Relaxed surfaces of Pt2KSb3BiFr3 (P21/m)

Miller indices refer to the conventional cell with roughly a = 7.6 Å, b = 6.8 Å, c = 14.7 Å, beta = 90.3°. A slab's termination, or an adsorbate's site, needn't be the most stable one. Unless it was free, the lattice is the bulk crystal's, which may come from another functional.

A (001) slab (2 Bi, 6 Fr, 2 K, 4 Pt and 6 Sb atoms), relaxed in r2SCAN+rVV10:
20
Lattice="6.8588 0 0 0 7.61 0 0 0 29.7756" pbc="T T F"
Fr 1.715 5.675 8.34
Bi 5.144 4.278 9.948
Sb 5.144 7.161 9.852
Fr 1.715 1.84 9.978
Pt 0.048 5.909 11.375
Pt 3.381 5.909 11.375
Sb 1.715 4.367 12.833
Fr 5.144 1.795 12.98
Sb 1.715 7.174 12.985
K 5.144 5.579 14.055
K 1.715 2.031 15.72
Sb 5.144 0.436 16.791
Fr 1.715 5.815 16.795
Sb 5.144 3.243 16.943
Pt 3.477 1.701 18.4
Pt 6.811 1.701 18.4
Bi 1.715 3.332 19.828
Fr 5.144 5.77 19.798
Sb 1.715 0.449 19.923
Fr 5.144 1.935 21.436
